Relaxed surfaces of Ta2MnCo3 (P63/mmc)

Miller indices refer to the conventional cell with roughly a = 4.8 Å, c = 7.8 Å. A slab's termination, or an adsorbate's site, needn't be the most stable one. Unless it was free, the lattice is the bulk crystal's, which may come from another functional.

A (0001) slab (24 Co, 8 Mn and 16 Ta atoms), relaxed in r2SCAN+rVV10 with the first 16 atoms held:
48
Lattice="4.8111 0 0 0 8.4107 0 0 0 28.6529" pbc="T T F"
Ta 2.406 1.402 12.71
Ta 0 5.608 12.71
Mn 0 0 13.154
Mn 2.406 4.205 13.154
Ta 0 2.803 13.598
Ta 2.406 7.008 13.598
Co 1.237 0.713 15.055
Co 3.574 0.713 15.055
Co 2.406 2.772 15.055
Co 1.169 4.918 15.055
Co 3.643 4.918 15.055
Co 0 6.977 15.055
Ta 0 2.803 16.512
Ta 2.406 7.008 16.512
Mn 0 0 16.956
Mn 2.406 4.205 16.956
Co 1.2 0.711 7.524
Co 3.611 0.711 7.524
Co 1.206 4.916 7.524
Co 3.605 4.916 7.524
Co 2.406 2.771 7.611
Co 0 6.977 7.611
Ta 0 2.796 8.799
Ta 2.406 7.002 8.799
Mn 0 0.025 9.402
Mn 2.406 4.231 9.402
Ta 2.406 1.419 9.805
Ta 0 5.625 9.805
Co 0 1.458 11.267
Co 1.159 3.504 11.257
Co 3.652 3.504 11.257
Co 2.406 5.663 11.267
Co 1.246 7.709 11.257
Co 3.565 7.709 11.257
Ta 2.406 1.395 17.378
Ta 0 5.6 17.378
Co 0 1.431 18.903
Co 1.189 3.52 18.909
Co 3.622 3.52 18.909
Co 2.406 5.636 18.903
Co 1.216 7.726 18.909
Co 3.595 7.726 18.909
Ta 2.406 1.477 20.2
Ta 0 5.683 20.2
Mn 0 0.048 21.033
Ta 0 2.863 21.002
Mn 2.406 4.253 21.033
Ta 2.406 7.069 21.002

A (10-10) slab (24 Co, 8 Mn and 16 Ta atoms), relaxed in r2SCAN+rVV10:
48
Lattice="4.8111 0 0 0 7.6051 0 0 0 30.383" pbc="T T F"
Co 0 5.704 7.327
Ta 2.406 4.295 7.657
Ta 2.406 7.112 7.657
Co 1.219 1.901 8.118
Co 3.592 1.901 8.118
Mn 0 3.83 8.836
Mn 0 7.577 8.836
Co 1.228 5.704 9.601
Co 3.583 5.704 9.601
Ta 2.406 0.458 10.323
Co 0 1.901 10.294
Ta 2.406 3.345 10.323
Ta 0 4.251 11.669
Co 2.406 5.704 11.665
Ta 0 7.157 11.669
Co 1.167 1.901 12.376
Co 3.644 1.901 12.376
Mn 2.406 0 13.1
Mn 2.406 3.803 13.1
Co 1.167 5.704 13.803
Co 3.644 5.704 13.803
Ta 0 0.447 14.482
Co 2.406 1.901 14.524
Ta 0 3.355 14.482
Ta 2.406 4.25 15.901
Co 0 5.704 15.859
Ta 2.406 7.158 15.901
Co 1.239 1.901 16.58
Co 3.572 1.901 16.58
Mn 0 0 17.283
Mn 0 3.802 17.283
Co 1.238 5.704 18.006
Co 3.573 5.704 18.006
Ta 2.406 0.449 18.714
Co 0 1.901 18.718
Ta 2.406 3.354 18.714
Ta 0 4.26 20.06
Co 2.406 5.704 20.089
Ta 0 7.148 20.06
Co 1.177 1.901 20.782
Co 3.634 1.901 20.782
Mn 2.406 0.028 21.547
Mn 2.406 3.775 21.547
Co 1.187 5.704 22.265
Co 3.625 5.704 22.265
Ta 0 0.493 22.726
Ta 0 3.31 22.726
Co 2.406 1.901 23.055

A (10-11) slab (36 Co, 12 Mn and 24 Ta atoms), relaxed in r2SCAN+rVV10 with the first 24 atoms held:
72
Lattice="8.9991 0 0 2.5721 9.3419 0 0 0 25.2721" pbc="T T F"
Ta 2.303 4.437 11.111
Ta 3.589 9.108 11.111
Co 7.409 0.503 11.171
Co 8.695 5.174 11.171
Mn 5.141 1.132 11.507
Mn 6.427 5.803 11.507
Co 2.873 1.761 11.843
Co 4.159 6.432 11.843
Ta 9.265 2.498 11.904
Ta 10.551 7.169 11.904
Ta 4.766 3.759 12.513
Ta 6.052 8.43 12.513
Co 6.748 1.98 13.046
Co 8.034 6.651 13.046
Co 7.372 4.264 13.053
Co 8.659 8.935 13.053
Mn 8.355 0.247 13.337
Mn 9.641 4.918 13.337
Co 1.624 0.901 13.622
Co 2.248 3.185 13.629
Co 2.91 5.572 13.622
Co 3.534 7.856 13.629
Ta 4.23 1.406 14.162
Ta 5.516 6.077 14.162
Co 1.238 2.15 7.528
Co 2.524 6.821 7.528
Ta 3.626 1.504 7.714
Mn 7.621 2.939 7.652
Ta 4.912 6.175 7.714
Mn 8.907 7.61 7.652
Co 5.284 3.567 8.044
Co 6.57 8.238 8.044
Ta 2.674 4.299 8.327
Ta 3.96 8.97 8.327
Ta 6.106 0.838 8.902
Ta 7.392 5.509 8.902
Co 8.632 1.392 9.297
Co 9.26 3.735 9.312
Co 9.918 6.063 9.297
Co 10.546 8.406 9.312
Mn 1.918 2.026 9.721
Mn 3.204 6.697 9.721
Co 3.562 0.285 9.931
Co 4.848 4.956 9.931
Co 4.22 2.687 9.957
Co 5.506 7.358 9.957
Ta 6.803 3.169 10.489
Ta 8.089 7.84 10.489
Ta 8.676 2.681 14.81
Ta 9.962 7.352 14.81
Co 6.167 3.398 14.901
Co 7.453 8.069 14.901
Mn 3.879 4.031 15.117
Mn 5.165 8.702 15.117
Co 1.559 4.644 15.477
Co 2.845 9.315 15.477
Ta 6.639 0.755 15.776
Ta 7.925 5.426 15.776
Ta 2.192 1.999 16.083
Ta 3.478 6.67 16.083
Co 4.049 0.275 16.714
Co 4.677 2.494 16.683
Co 5.335 4.946 16.714
Co 5.963 7.165 16.683
Co 8.949 1.541 17.219
Mn 7.012 3.147 17.217
Co 10.235 6.212 17.219
Mn 8.298 7.818 17.217
Co 9.405 3.785 17.287
Co 10.691 8.456 17.287
Ta 2.926 4.329 17.566
Ta 4.212 9 17.566

A (10-12) slab (24 Co, 8 Mn and 16 Ta atoms, net moment 1 μB), relaxed in r2SCAN+rVV10 with the first 18 atoms held:
48
Lattice="4.8111 0 0 0 11.3392 0 0 0 26.0196" pbc="T T F"
Ta 2.406 4.358 10.929
Ta 0 2.724 11.21
Co 1.169 0.178 11.547
Co 3.643 0.178 11.547
Ta 2.406 8.989 11.869
Co 0 5.313 12.031
Mn 2.406 1.981 12.48
Mn 0 7.651 12.48
Co 0 9.989 12.929
Ta 2.406 6.313 13.091
Co 1.169 3.785 13.412
Co 3.643 3.785 13.412
Ta 0 1.239 13.75
Ta 2.406 10.944 14.03
Co 1.237 8.398 14.368
Co 3.574 8.398 14.368
Ta 0 5.87 14.689
Co 2.406 2.193 14.851
Ta 2.406 1.195 7.718
Co 1.156 10.095 7.754
Co 3.655 10.095 7.754
Ta 0 7.663 8.335
Ta 2.406 5.771 8.516
Co 1.168 3.257 8.639
Co 3.643 3.257 8.639
Co 2.406 8.355 8.925
Ta 0 0.78 9.096
Mn 0 5.128 9.545
Mn 2.406 10.726 9.674
Co 2.406 1.801 10.108
Ta 0 9.453 10.337
Co 1.239 6.935 10.557
Co 3.573 6.935 10.557
Mn 2.406 4.574 15.332
Mn 0 10.192 15.31
Co 2.406 6.947 15.839
Ta 0 3.156 15.933
Co 1.229 0.65 16.32
Co 3.582 0.65 16.32
Ta 2.406 9.55 16.529
Ta 0 7.737 16.736
Co 1.168 5.34 17.268
Co 3.643 5.34 17.268
Ta 2.406 2.791 17.475
Co 0 10.03 17.646
Mn 0 1.237 18.336
Co 0 3.553 18.294
Mn 2.406 7.345 18.304

A (11-22) slab (36 Co, 12 Mn and 24 Ta atoms), relaxed in r2SCAN+rVV10:
72
Lattice="8.4107 0 0 0 8.9991 0 0 0 27.0975" pbc="T T F"
Co 1.357 1.085 7.665
Mn 4.11 3.942 8.254
Mn 8.408 8.246 8.299
Co 3.522 1.48 8.411
Ta 6.996 4.242 8.418
Co 4.755 6.258 8.42
Ta 5.639 8.85 8.382
Co 7.686 1.579 8.452
Co 1.07 5.905 8.463
Ta 2.823 8.01 8.752
Ta 1.395 3.376 8.902
Co 5.6 2.324 9.391
Co 6.96 6.691 9.362
Ta 1.379 0.937 10.267
Ta 2.791 5.573 10.31
Co 3.488 2.97 10.449
Mn 4.191 0.668 10.518
Co 7.68 2.867 10.453
Mn 8.408 5.162 10.487
Co 0.687 7.414 10.477
Co 4.95 7.383 10.453
Ta 5.579 4.793 10.728
Ta 6.991 0.263 10.765
Co 1.43 3.533 11.517
Co 2.769 8.01 11.511
Ta 5.619 2.336 12.294
Ta 7.027 6.781 12.306
Mn 0.005 1.921 12.535
Co 3.49 4.162 12.503
Mn 4.231 6.434 12.533
Co 0.711 8.638 12.51
Co 7.695 4.195 12.557
Co 4.922 8.708 12.559
Ta 2.808 1.599 12.733
Ta 1.41 6.028 12.804
Co 6.977 0.329 13.54
Co 5.639 4.818 13.558
Ta 2.795 8.119 14.293
Ta 1.397 3.548 14.364
Co 4.921 0.952 14.54
Co 7.694 5.439 14.538
Co 0.715 0.986 14.595
Mn 4.201 3.227 14.562
Co 3.495 5.508 14.587
Mn 8.385 7.713 14.564
Ta 6.997 2.812 14.804
Ta 5.589 7.366 14.791
Co 2.776 1.615 15.581
Co 1.436 6.137 15.586
Ta 5.625 4.885 16.332
Ta 7.037 0.354 16.369
Co 0.718 2.177 16.648
Co 4.936 2.28 16.645
Mn 0.014 4.48 16.58
Co 3.518 6.733 16.62
Co 7.666 6.763 16.645
Mn 4.208 8.984 16.611
Ta 2.827 4.211 16.831
Ta 1.415 8.573 16.788
Co 7.017 2.823 17.706
Co 5.656 7.456 17.736
Ta 2.811 1.771 18.195
Ta 1.382 6.136 18.345
Co 4.93 3.568 18.645
Co 3.135 8.241 18.634
Ta 5.621 0.905 18.68
Co 0.683 3.668 18.686
Ta 6.977 5.297 18.716
Co 7.861 7.889 18.678
Mn 0.096 1.206 18.844
Mn 4.208 5.9 18.798
Co 2.848 4.062 19.433

A (21-30) slab (48 Co, 16 Mn and 32 Ta atoms), relaxed in r2SCAN+rVV10:
96
Lattice="7.6051 0 0 0 12.7799 0 0 0 27.0365" pbc="T T F"
Co 1.901 4.031 7.554
Co 5.704 3.595 7.691
Ta 0.409 11.008 7.734
Ta 3.394 11.008 7.734
Mn 0.023 8.172 7.78
Mn 3.779 8.172 7.78
Co 5.704 9.677 7.844
Co 1.901 0.685 8.113
Co 1.901 6.715 8.358
Co 5.704 11.913 8.542
Ta 4.207 5.416 8.604
Ta 7.2 5.416 8.604
Co 1.901 9.183 8.881
Ta 0.423 2.695 9.106
Ta 3.38 2.695 9.106
Co 5.704 1.441 9.178
Co 5.704 7.662 9.166
Mn 0.041 0.071 9.568
Mn 3.761 0.071 9.568
Co 1.901 4.958 9.8
Co 1.901 11.428 9.835
Co 5.704 3.625 10.08
Ta 4.244 10.026 10.094
Ta 7.164 10.026 10.094
Ta 0.443 7.301 10.589
Ta 3.359 7.301 10.589
Co 1.901 0.929 10.71
Co 5.704 5.981 10.855
Co 5.704 12.367 10.913
Mn 3.808 4.571 11.187
Mn 7.599 4.571 11.187
Co 1.901 9.587 11.302
Co 1.901 3.165 11.448
Co 5.704 8.241 11.537
Ta 4.258 1.858 11.719
Ta 7.15 1.858 11.719
Co 1.901 5.527 12.216
Ta 0.437 11.901 12.2
Ta 3.366 11.901 12.2
Co 5.704 10.566 12.427
Co 5.704 4.118 12.526
Mn 0 9.157 12.694
Mn 3.802 9.157 12.694
Co 1.901 1.431 13.015
Co 1.901 7.758 12.964
Ta 4.258 6.425 13.215
Ta 7.15 6.425 13.215
Co 5.704 12.777 13.28
Ta 0.455 3.69 13.822
Ta 3.347 3.69 13.822
Co 1.901 10.118 13.757
Co 5.704 8.683 14.022
Co 5.704 2.357 14.073
Mn 0 0.958 14.343
Mn 3.803 0.958 14.343
Co 1.901 5.996 14.511
Co 1.901 12.328 14.61
Co 5.704 4.588 14.821
Ta 4.239 10.993 14.837
Ta 7.168 10.993 14.837
Ta 0.455 8.256 15.318
Ta 3.348 8.256 15.318
Co 1.901 1.873 15.501
Co 5.704 6.949 15.589
Co 5.704 0.527 15.735
Mn 0.006 5.543 15.85
Mn 3.797 5.543 15.85
Co 1.901 10.528 16.124
Co 1.901 4.133 16.182
Co 5.704 9.185 16.327
Ta 4.246 2.813 16.448
Ta 7.162 2.813 16.448
Ta 0.441 0.088 16.943
Ta 3.361 0.088 16.943
Co 1.901 6.49 16.957
Co 5.704 5.156 17.237
Co 5.704 11.466 17.203
Mn 3.844 10.043 17.469
Mn 7.564 10.043 17.469
Co 1.901 2.452 17.871
Ta 4.225 7.42 17.931
Ta 7.182 7.42 17.931
Co 1.901 8.674 17.859
Co 5.704 0.931 18.156
Ta 0.405 4.699 18.433
Ta 3.397 4.699 18.433
Co 1.901 10.98 18.496
Co 5.704 3.4 18.679
Co 5.704 9.429 18.924
Co 1.901 0.437 19.193
Mn 3.826 1.943 19.257
Mn 7.582 1.943 19.257
Co 1.901 6.52 19.346
Ta 4.211 11.887 19.304
Ta 7.197 11.887 19.304
Co 5.704 6.083 19.483
